Relaxed point defects in CsCuHfSe3 (Cmcm)

Each is one defect in a periodic cell, named by the atoms that it adds and removes. Nearby atoms may have rearranged, and its site needn't be the most stable one. Unless it was free, the lattice is the bulk crystal's, which may come from another functional.

One Se vacancy (Cs8Cu8Hf8Se23, charge +2), loosely relaxed in r2SCAN:
47
Lattice="5.8537 -8.0571 0 3.9025 0 -10.208 9.7561 8.0571 0" pbc="T T T"
Hf 11.71 0.029 -10.172
Hf 7.813 0.045 -9.993
Se 9.744 -1.775 -9.69
Se 13.673 -1.773 -9.713
Se 11.764 6.303 -9.733
Se 5.807 -1.732 -9.631
Cs 11.706 -4.056 -7.659
Cu 17.08 -0.722 -7.73
Cu 9.757 -0.532 -7.652
Cu 13.655 -0.537 -7.659
Se 11.712 0.939 -7.658
Se 15.554 1.024 -7.734
Cs 9.772 3.943 -7.683
Cs 13.642 4.009 -7.658
Cs 7.853 -4.147 -7.635
Cu 6.327 -0.743 -7.588
Se 7.842 1.015 -7.581
Se 11.761 6.339 -5.691
Se 5.804 -1.765 -5.58
Se 9.747 -1.773 -5.595
Se 13.679 -1.774 -5.622
Hf 15.603 0.052 -5.323
Hf 11.712 0.026 -5.147
Hf 7.825 -0.008 -4.975
Se 7.874 -6.298 -4.654
Hf 3.906 -0.081 -4.731
Se 5.775 1.758 -4.658
Se 9.752 1.801 -4.592
Se 13.676 1.792 -4.606
Se 9.775 7.097 -2.692
Cs 5.887 -3.976 -2.579
Se 11.724 -0.924 -2.59
Cu 9.768 0.546 -2.556
Cu 5.863 0.559 -2.566
Cs 7.783 4.076 -2.564
Cs 11.731 4.067 -2.553
Cs 9.756 -3.948 -2.525
Se 7.801 -0.92 -2.519
Cu 1.961 0.573 -2.549
Cu 13.667 0.559 -2.547
Se 3.894 -0.958 -2.411
Se 5.841 1.793 -0.511
Se 9.768 1.803 -0.522
Se 13.749 1.757 -0.455
Se 7.744 -6.299 -0.444
Hf 15.617 -0.079 -0.373
Hf 11.695 -0.007 -0.135

One Cu vacancy (Cs8Cu7Hf8Se24, charge -1), relaxed in r2SCAN:
47
Lattice="5.8537 -8.0571 0 3.9025 0 -10.208 9.7561 8.0571 0" pbc="T T T"
Hf 9.762 -8.042 -10.198
Hf 11.669 -0.028 -10.18
Hf 7.833 -0.012 -10.126
Se 5.838 -1.797 -9.715
Se 9.752 -1.759 -9.681
Se 13.669 -1.796 -9.71
Se 11.708 6.266 -9.716
Se 9.747 -7.134 -7.658
Cs 7.818 -4.066 -7.655
Cs 11.701 -4.109 -7.675
Cu 5.872 -0.527 -7.668
Cu 13.636 -0.536 -7.655
Cu 17.555 -0.547 -7.662
Se 7.824 0.892 -7.656
Se 11.693 0.889 -7.669
Se 15.617 0.922 -7.664
Cs 9.754 3.909 -7.666
Cs 13.642 3.913 -7.653
Se 5.845 -1.786 -5.609
Se 9.76 -1.766 -5.647
Se 13.676 -1.794 -5.602
Se 11.709 6.266 -5.607
Hf 11.667 -0.019 -5.193
Hf 3.902 0.002 -5.065
Hf 7.839 -0.03 -5.141
Hf 15.602 0.012 -5.117
Se 7.802 -6.251 -4.613
Se 5.866 1.783 -4.626
Se 9.76 1.798 -4.613
Se 13.654 1.787 -4.614
Cs 9.761 -3.915 -2.609
Se 3.903 -0.912 -2.55
Se 7.809 -0.913 -2.559
Se 11.715 -0.911 -2.564
Cu 5.859 0.547 -2.566
Cu 1.953 0.552 -2.564
Cu 9.767 0.55 -2.556
Cu 13.67 0.554 -2.551
Cs 7.809 4.104 -2.553
Cs 11.715 4.108 -2.568
Se 9.758 7.146 -2.556
Cs 5.865 -3.915 -2.512
Se 7.82 -6.264 -0.506
Se 5.855 1.794 -0.509
Se 9.751 1.792 -0.501
Se 13.663 1.802 -0.498
Hf 11.696 -0.001 -0.041

One Hf vacancy (Cs8Cu8Hf7Se24, charge -4), loosely relaxed in r2SCAN:
47
Lattice="5.8537 -8.0571 0 3.9025 0 -10.208 9.7561 8.0571 0" pbc="T T T"
Hf 11.709 -0.001 -10.2
Hf 15.751 0.03 -10.097
Se 6.064 -1.904 -9.654
Se 9.798 -1.786 -9.691
Se 13.611 -1.799 -9.729
Se 11.493 6.135 -9.669
Cs 13.659 4.049 -7.822
Se 9.784 -7.214 -7.688
Cs 7.867 -4.223 -7.715
Cs 11.697 -4.164 -7.737
Cu 13.61 -0.558 -7.69
Cu 17.551 -0.576 -7.684
Cu 9.781 -0.53 -7.651
Cu 5.897 -0.61 -7.628
Se 7.808 0.907 -7.631
Se 11.712 0.949 -7.639
Se 15.583 0.914 -7.626
Cs 9.703 3.944 -7.643
Se 5.869 -1.842 -5.563
Se 9.77 -1.811 -5.62
Se 13.639 -1.798 -5.614
Se 11.698 6.247 -5.607
Hf 3.895 0.023 -5.318
Hf 7.791 -0.011 -5.161
Hf 11.724 0.002 -5.039
Hf 15.619 -0.031 -4.889
Se 7.811 -6.254 -4.607
Se 5.876 1.79 -4.595
Se 9.745 1.807 -4.601
Se 13.644 1.838 -4.649
Cs 9.82 -3.949 -2.576
Se 7.813 -0.951 -2.573
Se 3.936 -0.918 -2.578
Se 11.71 -0.912 -2.58
Cu 9.747 0.532 -2.571
Cu 13.626 0.609 -2.586
Cu 1.979 0.579 -2.525
Cu 5.919 0.551 -2.523
Cs 7.822 4.157 -2.477
Cs 11.658 4.217 -2.496
Se 9.737 7.216 -2.52
Cs 5.856 -4.055 -2.392
Se 13.457 1.906 -0.563
Se 8.029 -6.142 -0.534
Se 5.902 1.792 -0.482
Se 9.719 1.778 -0.521
Hf 3.767 -0.035 -0.104

One interstitial Se atom (Cs8Cu8Hf8Se25, charge -2), loosely relaxed in r2SCAN:
49
Lattice="5.8537 -8.0571 0 3.9025 0 -10.208 9.7561 8.0571 0" pbc="T T T"
Hf 7.785 0.005 -10.156
Hf 15.63 0.625 -10.17
Hf 11.676 -0.181 -10.063
Hf 13.681 7.937 -10.066
Se 15.616 3.229 -10.05
Se 9.675 -1.908 -9.698
Se 13.741 -1.721 -9.699
Se 11.613 6.394 -9.722
Se 5.906 -1.731 -9.639
Cs 11.728 -4.118 -7.73
Cu 17.622 -0.484 -7.667
Cs 9.746 3.964 -7.744
Se 9.785 -7.088 -7.593
Cu 9.723 -0.667 -7.64
Cu 13.589 -0.588 -7.598
Cu 5.849 -0.502 -7.6
Se 11.644 0.84 -7.607
Se 7.839 0.896 -7.601
Cs 13.507 3.932 -7.636
Cs 7.857 -4.137 -7.463
Se 15.58 0.885 -7.534
Se 11.73 6.272 -5.656
Se 13.648 -1.872 -5.565
Se 5.826 -1.823 -5.598
Se 9.782 -1.863 -5.549
Hf 7.791 -0.076 -5.026
Hf 11.694 -0.068 -4.992
Hf 15.607 -0.083 -5.02
Hf 3.903 -0.022 -5.045
Se 13.674 1.732 -4.667
Se 9.731 1.756 -4.666
Se 5.875 1.764 -4.572
Se 7.814 -6.314 -4.54
Cs 11.741 4.09 -2.944
Cu 9.662 0.427 -2.708
Cu 13.766 0.422 -2.696
Cs 5.866 -3.965 -2.598
Se 7.749 -1.059 -2.57
Se 9.83 7.005 -2.551
Cs 9.796 -3.977 -2.474
Se 3.913 -0.972 -2.532
Se 11.709 -0.839 -2.462
Cu 1.983 0.483 -2.503
Cu 5.858 0.496 -2.527
Cs 7.794 4.15 -2.507
Se 9.309 1.658 -0.692
Se 14.114 1.715 -0.719
Se 7.87 -6.271 -0.491
Se 5.825 1.736 -0.475

One interstitial Se atom (Cs8Cu8Hf8Se25, charge -1, atomic moments summing to 0.7 μB), loosely relaxed in r2SCAN:
49
Lattice="5.8537 -8.0571 0 3.9025 0 -10.208 9.7561 8.0571 0" pbc="T T T"
Hf 15.622 0.43 -10.178
Hf 7.801 0.008 -10.095
Hf 11.651 -0.193 -10.009
Hf 3.957 -0.125 -10.009
Se 9.681 -1.922 -9.67
Se 5.911 -1.791 -9.654
Se 13.734 -1.74 -9.695
Se 11.634 6.358 -9.738
Cs 11.737 -4.134 -7.688
Cu 17.569 -0.441 -7.738
Cs 13.581 3.944 -7.682
Cs 9.755 3.952 -7.734
Se 9.79 -7.115 -7.585
Cs 7.817 -4.172 -7.559
Cu 9.735 -0.662 -7.631
Cu 13.59 -0.588 -7.617
Cu 5.857 -0.536 -7.63
Se 7.837 0.878 -7.586
Se 11.648 0.855 -7.588
Se 15.552 0.911 -7.558
Se 11.716 6.317 -5.72
Se 5.834 -1.824 -5.598
Se 13.648 -1.84 -5.559
Se 9.772 -1.857 -5.536
Hf 7.793 -0.087 -4.978
Hf 15.613 -0.053 -5.003
Hf 3.915 -0.028 -4.978
Hf 11.696 -0.047 -4.991
Se 13.669 1.762 -4.661
Se 7.82 -6.293 -4.563
Se 5.869 1.764 -4.579
Se 9.715 1.757 -4.647
Cs 11.719 4.184 -3.095
Cs 5.884 -3.968 -2.603
Cu 5.845 0.49 -2.562
Cu 9.694 0.512 -2.627
Cu 13.716 0.532 -2.63
Cs 9.792 -3.986 -2.469
Se 3.919 -0.99 -2.517
Se 7.785 -1.014 -2.524
Se 11.708 -0.819 -2.465
Cu 2.011 0.491 -2.546
Cs 7.791 4.154 -2.532
Se 9.795 7.087 -2.537
Se 9.301 1.697 -0.59
Se 14.114 1.752 -0.608
Se 7.881 -6.308 -0.488
Se 5.82 1.708 -0.482
Se 11.702 3.015 -0.08

One interstitial Cs atom (Cs9Cu8Hf8Se24, charge +1), loosely relaxed in r2SCAN:
49
Lattice="5.8537 -8.0571 0 3.9025 0 -10.208 9.7561 8.0571 0" pbc="T T T"
Hf 9.817 -7.921 -10.201
Hf 11.728 -0.045 -10.178
Hf 15.617 -0.043 -10.181
Se 13.678 -1.827 -9.693
Se 9.763 -1.736 -9.719
Se 6.003 -1.579 -9.713
Se 11.729 6.371 -9.63
Cs 13.835 3.949 -9.361
Cs 11.739 -4.079 -7.664
Cu 9.85 -0.456 -7.694
Cu 13.686 -0.524 -7.69
Se 7.878 1.017 -7.667
Se 11.807 0.998 -7.679
Cs 9.812 4.001 -7.688
Se 9.749 -7.034 -7.634
Cs 7.819 -4.02 -7.637
Cu 5.859 -0.394 -7.644
Cu 17.506 -0.417 -7.598
Se 15.553 1.036 -7.639
Cs 13.688 3.928 -6.074
Se 9.762 -1.786 -5.688
Se 13.734 -1.803 -5.656
Se 5.911 -1.618 -5.596
Se 11.709 6.411 -5.546
Hf 11.725 -0.117 -5.118
Hf 15.623 0.038 -5.081
Hf 7.875 0.093 -5.095
Hf 3.95 0.172 -5.085
Se 9.892 1.823 -4.69
Se 7.763 -6.165 -4.588
Se 5.919 1.9 -4.614
Se 13.639 1.521 -4.208
Cu 9.841 0.269 -2.916
Cs 7.884 4.101 -2.732
Cs 9.769 -3.94 -2.569
Se 11.757 -1.122 -2.553
Se 7.782 -0.951 -2.61
Se 3.937 -0.782 -2.558
Cu 5.92 0.631 -2.57
Cs 11.791 4.126 -2.551
Cu 1.923 0.633 -2.543
Se 9.855 7.095 -2.472
Cs 5.885 -3.902 -2.425
Cu 13.67 0.282 -2.19
Se 9.792 1.496 -0.904
Se 7.844 -6.144 -0.504
Se 6.009 1.887 -0.524
Se 13.636 1.846 -0.42
Hf 4.006 0.189 -0.012

One interstitial Cu atom (Cs8Cu9Hf8Se24, charge +1), loosely relaxed in r2SCAN:
49
Lattice="5.8537 -8.0571 0 3.9025 0 -10.208 9.7561 8.0571 0" pbc="T T T"
Hf 11.756 -0.088 -10.162
Se 5.85 -1.909 -9.817
Se 9.762 -1.871 -9.735
Se 13.69 -1.861 -9.718
Se 11.72 6.194 -9.728
Cu 5.088 -1.088 -7.822
Se 9.657 -7.126 -7.711
Cs 7.765 -4.109 -7.674
Cs 11.716 -4.075 -7.738
Cu 13.692 -0.62 -7.658
Se 11.717 0.814 -7.662
Se 15.642 0.847 -7.69
Se 7.944 0.915 -7.745
Cs 13.627 3.765 -7.685
Cs 9.772 3.907 -7.694
Cu 9.768 -0.67 -7.646
Cu 17.542 -0.676 -7.634
Cu 5.951 0.778 -6.591
Se 5.832 -1.793 -5.669
Se 9.781 -1.888 -5.591
Se 13.67 -1.878 -5.616
Se 11.694 6.169 -5.593
Hf 15.629 -0.066 -5.193
Hf 11.791 -0.085 -5.104
Hf 3.822 -0.069 -5.043
Hf 7.981 -0.099 -4.995
Se 7.774 -6.318 -4.613
Se 9.778 1.731 -4.632
Se 13.659 1.72 -4.627
Se 5.817 1.782 -4.492
Cs 5.854 -4.022 -2.581
Se 3.896 -1.031 -2.567
Se 7.842 -1.026 -2.559
Se 11.726 -1.005 -2.575
Cu 1.982 0.485 -2.56
Cu 9.774 0.477 -2.584
Cu 13.662 0.47 -2.574
Cs 11.71 3.996 -2.572
Se 9.77 7.071 -2.617
Cs 9.762 -4.028 -2.51
Cu 5.864 0.391 -2.539
Cs 7.833 4.052 -2.534
Se 7.82 -6.348 -0.51
Se 5.893 1.704 -0.539
Se 9.768 1.7 -0.526
Se 13.675 1.723 -0.536
Hf 3.964 -0.051 -0.056
Hf 11.765 -0.072 -0.058
Hf 9.793 7.966 -0.146

One interstitial Hf atom (Cs8Cu8Hf9Se24, charge +4), loosely relaxed in r2SCAN:
49
Lattice="5.8537 -8.0571 0 3.9025 0 -10.208 9.7561 8.0571 0" pbc="T T T"
Hf 11.875 0.13 -10.127
Se 13.596 -1.829 -9.758
Se 11.747 6.223 -9.725
Se 6.062 -1.769 -9.649
Se 9.646 -1.736 -9.606
Se 9.624 -7.113 -7.703
Cs 7.599 -4.652 -7.69
Cs 11.654 -4.165 -7.667
Hf 7.855 -1.393 -7.664
Cu 5.194 -0.801 -7.694
Cu 13.473 -0.689 -7.662
Se 15.503 0.728 -7.681
Se 7.811 1.019 -7.67
Cs 9.734 4.014 -7.672
Cs 13.644 3.959 -7.669
Cu 10.548 -0.771 -7.635
Cu 17.49 -0.632 -7.638
Se 11.848 1.088 -7.636
Se 6.035 -1.758 -5.705
Se 9.614 -1.755 -5.705
Se 13.609 -1.858 -5.588
Se 11.761 6.214 -5.582
Hf 15.608 -0.111 -5.179
Hf 3.773 0.079 -5.209
Hf 11.859 0.063 -5.047
Hf 7.81 0.231 -4.777
Se 7.752 -6.295 -4.604
Se 5.798 1.826 -4.636
Se 9.825 1.816 -4.606
Se 13.741 1.77 -4.581
Cs 9.748 -3.938 -2.607
Se 11.68 -0.96 -2.597
Se 3.93 -0.91 -2.633
Cu 13.643 0.475 -2.569
Cu 5.846 0.611 -2.567
Cu 9.763 0.566 -2.553
Cs 11.747 4.1 -2.556
Se 9.781 7.091 -2.555
Cs 5.86 -3.954 -2.55
Se 7.79 -0.881 -2.486
Cu 1.949 0.536 -2.538
Cs 7.825 4.132 -2.544
Se 13.632 1.753 -0.558
Se 7.764 -6.248 -0.508
Se 5.924 1.841 -0.505
Se 9.855 1.805 -0.502
Hf 3.936 0.226 -0.348
Hf 15.508 0.009 -0.141
Hf 11.725 -0.109 -0.049

Se in place of one Cs atom (Cs7Cu8Hf8Se25, charge +1), loosely relaxed in r2SCAN:
48
Lattice="5.8537 -8.0571 0 3.9025 0 -10.208 9.7561 8.0571 0" pbc="T T T"
Hf 15.603 0.096 -10.086
Se 9.754 -1.821 -9.775
Se 5.87 -1.703 -9.728
Se 11.709 6.391 -9.685
Se 13.651 -1.701 -9.63
Se 9.752 -6.944 -7.694
Cs 7.793 -3.981 -7.677
Cu 9.777 -0.75 -7.665
Cu 5.434 -0.635 -7.714
Cu 17.565 -0.399 -7.659
Se 7.943 0.973 -7.675
Se 11.587 0.981 -7.663
Se 9.762 2.543 -7.67
Cs 13.383 4.002 -7.685
Cs 11.961 -4.047 -7.612
Cu 14.118 -0.661 -7.608
Se 15.629 1.111 -7.632
Se 5.87 -1.713 -5.698
Se 13.645 -1.682 -5.584
Se 11.676 6.384 -5.642
Se 9.799 -1.814 -5.55
Hf 3.892 0.086 -5.244
Hf 15.612 0.106 -5.067
Hf 7.873 -0.028 -4.979
Hf 11.693 -0.005 -4.844
Se 7.828 -6.185 -4.584
Se 5.909 1.772 -4.597
Se 13.595 1.855 -4.607
Se 9.738 1.758 -4.515
Se 3.885 -0.943 -2.674
Cs 5.839 -3.962 -2.59
Se 7.819 -1.058 -2.563
Cu 5.914 0.456 -2.592
Cu 1.963 0.591 -2.552
Cu 13.634 0.617 -2.565
Cs 7.819 4.149 -2.553
Cs 11.664 4.153 -2.567
Se 9.74 7.212 -2.557
Cs 9.822 -3.971 -2.526
Se 11.718 -0.925 -2.453
Cu 9.704 0.484 -2.53
Se 5.881 1.738 -0.614
Se 7.869 -6.229 -0.51
Se 9.702 1.804 -0.529
Se 13.646 1.885 -0.53
Hf 3.937 -0.027 -0.275
Hf 5.835 -7.954 -0.06
Hf 7.766 -0.032 -0.149

Se in place of one Cs atom (Cs7Cu8Hf8Se25, charge -1), loosely relaxed in r2SCAN:
48
Lattice="5.8537 -8.0571 0 3.9025 0 -10.208 9.7561 8.0571 0" pbc="T T T"
Hf 9.722 -8.026 -10.161
Hf 15.592 0.097 -10.102
Se 5.784 -1.802 -9.75
Se 9.76 -1.837 -9.733
Se 13.618 -1.664 -9.664
Se 11.652 6.358 -9.704
Se 9.808 -7.063 -7.657
Cs 7.878 -4.053 -7.675
Cu 5.821 -0.595 -7.665
Cu 13.929 -0.493 -7.652
Cu 17.594 -0.428 -7.691
Se 7.806 0.797 -7.694
Se 11.553 0.982 -7.673
Se 10.493 3.112 -7.689
Cs 13.663 4.035 -7.686
Cs 12.222 -4.151 -7.615
Cu 9.723 -0.65 -7.641
Se 15.66 1.087 -7.642
Se 11.631 6.37 -5.656
Se 5.794 -1.826 -5.611
Se 9.771 -1.842 -5.568
Se 13.61 -1.642 -5.623
Hf 7.796 -0.052 -5.228
Hf 3.871 -0.005 -5.126
Hf 15.584 0.076 -5.044
Hf 11.627 0.047 -4.94
Se 7.81 -6.212 -4.582
Se 5.844 1.751 -4.576
Se 9.657 1.769 -4.633
Se 13.594 1.866 -4.62
Cs 11.622 4.121 -2.689
Se 3.844 -0.982 -2.594
Se 7.764 -0.983 -2.587
Cu 9.684 0.537 -2.596
Cu 1.956 0.553 -2.559
Cu 13.623 0.61 -2.587
Se 9.712 7.189 -2.558
Cs 5.826 -3.966 -2.541
Cs 9.766 -3.952 -2.487
Se 11.681 -0.889 -2.5
Cu 5.79 0.481 -2.512
Cs 7.757 4.124 -2.525
Se 9.696 1.823 -0.55
Se 7.81 -6.274 -0.503
Se 5.794 1.761 -0.51
Se 13.64 1.861 -0.527
Hf 7.741 0.009 -0.183
Hf 3.908 -0.056 -0.063

Se in place of one Cs atom (Cs7Cu8Hf8Se25, charge -3), loosely relaxed in r2SCAN:
48
Lattice="5.8537 -8.0571 0 3.9025 0 -10.208 9.7561 8.0571 0" pbc="T T T"
Hf 7.834 -0.067 -10.178
Hf 11.723 -0.063 -10.204
Hf 19.472 0.016 -10.191
Se 9.789 -1.914 -9.714
Se 5.781 -1.84 -9.74
Se 13.752 -1.693 -9.69
Se 11.643 6.415 -9.703
Se 9.782 3.757 -7.947
Cu 5.889 -0.636 -7.665
Cu 17.532 -0.364 -7.664
Se 7.864 0.767 -7.656
Se 11.618 0.908 -7.691
Se 15.545 1.073 -7.67
Cs 13.225 3.985 -7.704
Se 9.834 -7.1 -7.641
Cs 7.823 -4.098 -7.629
Cs 12.202 -4.148 -7.613
Cu 9.811 -0.707 -7.643
Cu 13.603 -0.477 -7.622
Se 5.809 -1.857 -5.597
Se 9.816 -1.888 -5.562
Se 13.735 -1.715 -5.574
Se 11.637 6.389 -5.645
Hf 11.727 -0.003 -5.223
Hf 15.594 0.111 -5.169
Hf 7.839 -0.063 -5.105
Hf 3.887 -0.029 -5.095
Se 9.721 1.745 -4.669
Se 7.859 -6.193 -4.568
Se 5.881 1.736 -4.552
Se 13.613 1.876 -4.613
Cs 11.625 4.123 -2.688
Cs 5.874 -3.978 -2.579
Se 3.875 -0.987 -2.569
Se 7.818 -1.025 -2.561
Se 11.742 -0.864 -2.562
Cu 9.714 0.516 -2.621
Se 9.739 7.231 -2.554
Cu 5.858 0.439 -2.493
Cu 2.006 0.57 -2.541
Cu 13.66 0.66 -2.529
Cs 7.779 4.119 -2.533
Cs 9.839 -3.979 -2.348
Se 9.697 1.833 -0.583
Se 7.852 -6.28 -0.469
Se 13.678 1.925 -0.496
Se 5.851 1.705 -0.447
Hf 11.693 0.098 -0.072

Se in place of one Cs atom (Cs7Cu8Hf8Se25, charge -2, atomic moments summing to 0.6 μB), loosely relaxed in r2SCAN:
48
Lattice="5.8537 -8.0571 0 3.9025 0 -10.208 9.7561 8.0571 0" pbc="T T T"
Se 9.785 -1.877 -9.703
Se 5.792 -1.808 -9.725
Se 13.707 -1.704 -9.658
Se 11.68 6.405 -9.689
Se 9.853 3.866 -7.783
Se 9.819 -7.064 -7.658
Se 7.858 0.769 -7.666
Se 11.634 0.921 -7.692
Se 15.579 1.041 -7.676
Cs 13.319 3.992 -7.695
Cs 12.205 -4.166 -7.609
Cs 7.827 -4.089 -7.635
Cu 9.82 -0.675 -7.623
Cu 5.843 -0.587 -7.646
Cu 13.645 -0.478 -7.588
Cu 17.563 -0.392 -7.642
Se 5.811 -1.835 -5.596
Se 13.704 -1.715 -5.561
Se 11.664 6.378 -5.625
Se 9.824 -1.868 -5.55
Hf 7.841 -0.056 -5.159
Hf 3.898 0.01 -5.17
Hf 11.725 0.028 -5.246
Hf 15.605 0.099 -5.207
Se 7.848 -6.212 -4.567
Se 9.715 1.721 -4.61
Se 13.621 1.848 -4.597
Se 5.896 1.727 -4.544
Cs 11.611 4.112 -2.703
Se 3.86 -0.991 -2.576
Se 7.806 -1.032 -2.566
Se 11.713 -0.892 -2.554
Cu 9.693 0.499 -2.558
Se 9.731 7.214 -2.569
Cs 5.838 -3.982 -2.545
Cu 5.841 0.419 -2.496
Cu 1.976 0.557 -2.537
Cu 13.623 0.624 -2.526
Cs 7.768 4.106 -2.498
Cs 9.807 -3.981 -2.413
Se 7.861 -6.267 -0.481
Se 5.846 1.709 -0.505
Se 9.704 1.817 -0.548
Se 13.656 1.895 -0.502
Hf 3.925 -0.069 -0.05
Hf 7.807 -0.059 -0.06
Hf 11.696 0.052 -0.099
Hf 15.592 0.022 -0.049

Se in place of one Cu atom (Cs8Cu7Hf8Se25, charge +3), loosely relaxed in r2SCAN:
48
Lattice="5.8537 -8.0571 0 3.9025 0 -10.208 9.7561 8.0571 0" pbc="T T T"
Hf 15.687 -0.02 -10.079
Se 13.681 -1.801 -9.756
Se 5.839 -1.781 -9.738
Se 9.748 -1.707 -9.68
Se 11.712 6.238 -9.7
Se 9.701 -7.083 -7.683
Cs 7.776 -4.092 -7.662
Cu 13.945 -0.681 -7.676
Cu 17.554 -0.556 -7.663
Se 9.75 -0.307 -7.661
Se 12.006 0.831 -7.68
Cs 13.664 3.981 -7.694
Cs 11.713 -4.05 -7.623
Cu 5.569 -0.653 -7.642
Se 7.501 0.859 -7.636
Se 15.651 0.961 -7.644
Cs 9.764 3.878 -7.648
Se 5.831 -1.784 -5.562
Se 13.675 -1.796 -5.578
Se 9.746 -1.701 -5.633
Se 11.694 6.241 -5.626
Hf 3.817 -0.014 -5.249
Hf 15.636 -0.023 -5.058
Hf 7.604 0.106 -4.955
Hf 11.86 0.041 -4.868
Se 9.75 1.74 -4.681
Se 7.799 -6.277 -4.583
Se 13.702 1.834 -4.622
Se 5.773 1.823 -4.544
Cs 5.839 -3.975 -2.584
Se 7.8 -0.976 -2.558
Se 3.895 -0.922 -2.582
Cu 9.728 0.525 -2.628
Cu 13.687 0.554 -2.593
Cs 7.82 4.1 -2.56
Cs 11.716 4.113 -2.6
Se 9.755 7.12 -2.556
Cs 9.779 -3.994 -2.468
Se 11.718 -0.94 -2.529
Cu 5.889 0.542 -2.479
Cu 1.924 0.555 -2.525
Se 9.836 1.812 -0.573
Se 7.749 -6.216 -0.5
Se 13.657 1.779 -0.535
Se 5.866 1.742 -0.42
Hf 3.745 0.056 -0.241
Hf 8.006 0.092 -0.156
Hf 15.572 -0.022 -0.054

Se in place of one Cu atom (Cs8Cu7Hf8Se25, charge +1), loosely relaxed in r2SCAN:
48
Lattice="5.8537 -8.0571 0 3.9025 0 -10.208 9.7561 8.0571 0" pbc="T T T"
Hf 15.656 0.017 -10.168
Hf 11.82 0.132 -10.058
Se 9.84 -1.795 -9.996
Se 5.869 -1.771 -9.745
Se 13.699 -1.764 -9.712
Se 11.739 6.277 -9.708
Se 9.722 -7.085 -7.705
Cs 7.706 -4.231 -7.683
Cu 5.649 -0.575 -7.663
Cu 13.668 -0.537 -7.664
Cu 17.544 -0.536 -7.655
Se 7.714 0.81 -7.663
Se 15.618 0.925 -7.66
Cs 9.764 3.915 -7.662
Cs 13.661 3.972 -7.682
Cs 11.712 -4.04 -7.624
Se 9.187 -1.143 -7.64
Se 11.79 0.969 -7.616
Se 5.874 -1.768 -5.594
Se 13.694 -1.764 -5.6
Se 11.731 6.264 -5.624
Se 9.825 -1.805 -5.293
Hf 3.887 0.013 -5.264
Hf 15.639 0.012 -5.141
Hf 11.795 0.086 -5.003
Hf 7.724 0.032 -4.858
Se 7.838 -6.261 -4.612
Se 5.847 1.825 -4.607
Se 9.754 1.805 -4.635
Se 13.724 1.846 -4.603
Cs 5.883 -3.951 -2.652
Se 3.892 -0.898 -2.641
Cu 9.78 0.58 -2.584
Cu 13.67 0.569 -2.578
Cs 7.82 4.118 -2.551
Cs 11.734 4.125 -2.568
Se 9.768 7.149 -2.578
Cs 9.784 -3.971 -2.454
Se 7.821 -0.883 -2.469
Se 11.736 -0.895 -2.534
Cu 1.942 0.581 -2.538
Cu 5.859 0.582 -2.541
Se 7.816 -6.225 -0.496
Se 5.862 1.79 -0.47
Se 9.824 1.837 -0.521
Se 13.699 1.811 -0.531
Hf 3.84 0.019 -0.249
Hf 15.61 -0.013 -0.086

Se in place of one Cu atom (Cs8Cu7Hf8Se25, charge +2, atomic moments summing to 0.7 μB), loosely relaxed in r2SCAN:
48
Lattice="5.8537 -8.0571 0 3.9025 0 -10.208 9.7561 8.0571 0" pbc="T T T"
Hf 15.653 -0.003 -10.075
Se 9.735 -1.937 -9.975
Se 5.848 -1.784 -9.728
Se 13.667 -1.802 -9.7
Se 11.716 6.262 -9.68
Se 9.718 -0.34 -8.069
Se 9.711 -7.063 -7.684
Cu 5.58 -0.64 -7.654
Cs 13.672 4.005 -7.651
Cs 7.781 -4.048 -7.634
Cs 11.699 -4 -7.592
Cu 13.918 -0.659 -7.619
Cu 17.546 -0.533 -7.648
Se 11.914 0.811 -7.591
Se 7.553 0.87 -7.601
Se 15.634 0.977 -7.618
Cs 9.763 3.889 -7.608
Se 5.831 -1.8 -5.579
Se 11.707 6.265 -5.615
Se 13.689 -1.823 -5.545
Se 9.738 -1.744 -5.497
Hf 3.869 0.019 -5.227
Hf 15.611 -0.015 -5.067
Hf 7.733 0.024 -4.963
Hf 11.747 -0.046 -4.863
Se 7.807 -6.266 -4.601
Se 5.836 1.815 -4.583
Se 9.765 1.77 -4.611
Se 13.647 1.794 -4.636
Cs 5.832 -4.03 -2.706
Se 3.906 -0.897 -2.612
Cu 13.668 0.564 -2.569
Cs 11.708 4.131 -2.563
Cs 9.773 -3.98 -2.518
Se 7.819 -0.952 -2.53
Se 11.729 -0.922 -2.453
Cu 9.755 0.548 -2.546
Cu 1.962 0.572 -2.541
Cu 5.902 0.568 -2.532
Cs 7.832 4.118 -2.547
Se 9.765 7.153 -2.543
Se 7.781 -6.207 -0.512
Se 5.863 1.768 -0.459
Se 9.795 1.817 -0.51
Se 13.654 1.797 -0.512
Hf 3.78 0.046 -0.245
Hf 7.934 0.06 -0.129
Hf 15.588 0.001 -0.027

Se in place of one Hf atom (Cs8Cu8Hf7Se25, charge -2), loosely relaxed in r2SCAN:
48
Lattice="5.8537 -8.0571 0 3.9025 0 -10.208 9.7561 8.0571 0" pbc="T T T"
Hf 11.724 0.009 -10.148
Se 13.609 -1.763 -9.766
Se 6.356 -1.974 -9.673
Se 9.823 -1.764 -9.733
Se 11.21 6.109 -9.74
Se 13.655 6.979 -9.231
Cs 11.719 -4.102 -7.824
Cu 17.438 -0.571 -7.794
Cs 7.907 -4.244 -7.65
Cu 5.982 -0.621 -7.711
Cu 9.755 -0.532 -7.689
Cu 13.569 -0.519 -7.731
Se 15.565 0.938 -7.667
Se 11.677 0.974 -7.662
Cs 13.667 3.912 -7.687
Se 7.818 0.949 -7.637
Cs 9.676 3.931 -7.564
Se 3.931 0.815 -7.549
Se 13.623 -1.764 -5.66
Se 5.888 -1.831 -5.599
Se 9.778 -1.783 -5.638
Se 11.706 6.272 -5.646
Hf 7.841 -0.039 -5.092
Hf 11.752 0.042 -5.053
Hf 3.932 -0.056 -4.966
Hf 15.63 -0.047 -4.918
Se 5.835 1.799 -4.665
Se 7.835 -6.274 -4.627
Se 9.733 1.823 -4.631
Se 13.66 1.841 -4.635
Cs 9.797 -3.909 -2.591
Se 7.787 -0.898 -2.575
Se 11.676 -0.857 -2.594
Cu 2.012 0.547 -2.573
Cu 5.822 0.586 -2.6
Cu 9.723 0.589 -2.582
Cu 13.63 0.602 -2.578
Cs 7.806 4.202 -2.639
Cs 11.665 4.172 -2.594
Se 9.747 7.201 -2.557
Cs 5.885 -4.04 -2.459
Se 3.944 -0.955 -2.517
Se 8.006 -6.173 -0.569
Se 13.5 1.926 -0.565
Se 5.93 1.836 -0.54
Se 9.678 1.866 -0.548
Hf 3.907 0.161 -0.017
Hf 11.726 0.229 -0.009
